Relaxed surfaces of Ti9C8As2 (P-3m1)

Miller indices refer to the conventional cell with roughly a = 3.1 Å, c = 26.1 Å. A slab's termination, or an adsorbate's site, needn't be the most stable one. Unless it was free, the lattice is the bulk crystal's, which may come from another functional.

A (0001) slab (2 As, 8 C and 9 Ti atoms), relaxed in r2SCAN:
19
Lattice="3.0639 0 0 -1.5319 2.6534 0 0 0 38.6201" pbc="T T F"
As 0 0 7.346
Ti 0 1.769 9.431
C 1.532 0.884 10.531
Ti 0 0 11.87
C 0 1.769 13.066
Ti 1.532 0.884 14.333
C 0 0 15.57
Ti 0 1.769 16.817
C 1.532 0.884 18.064
Ti 0 0 19.31
C 0 1.769 20.556
Ti 1.532 0.884 21.804
C 0 0 23.05
Ti 0 1.769 24.287
C 1.532 0.884 25.554
Ti 0 0 26.75
C 0 1.769 28.089
Ti 1.532 0.884 29.189
As 0 0 31.274
